Relaxed crystal structures

La3Bi2Se (Immm), relaxed in r2SCAN:
{"group": "Immm", "cell": {"a": 4.585, "b": 6.504, "c": 13.73}, "sites": [["La", "2a", 0, 0, 0], ["La", "4i", 0, 0, 0.3411], ["Bi", "4j", 0.5, 0, 0.1694], ["Se", "2d", 0.5, 0, 0.5]]}

Sc3Bi2Se (Immm), relaxed in r2SCAN:
{"group": "Immm", "cell": {"a": 4.09, "b": 5.874, "c": 12.419}, "sites": [["Sc", "2a", 0, 0, 0], ["Sc", "4i", 0, 0, 0.3477], ["Bi", "4j", 0.5, 0, 0.1712], ["Se", "2d", 0.5, 0, 0.5]]}

Ti2As3Se (P4mm), relaxed in r2SCAN:
{"group": "P4mm", "cell": {"a": 3.684, "c": 7.671}, "sites": [["Ti", "1a", 0, 0, 0], ["Ti", "1b", 0.5, 0.5, 0.4732], ["As", "1a", 0, 0, 0.3569], ["As", "2c", 0.5, 0, 0.7371], ["Se", "1b", 0.5, 0.5, 0.1194]]}
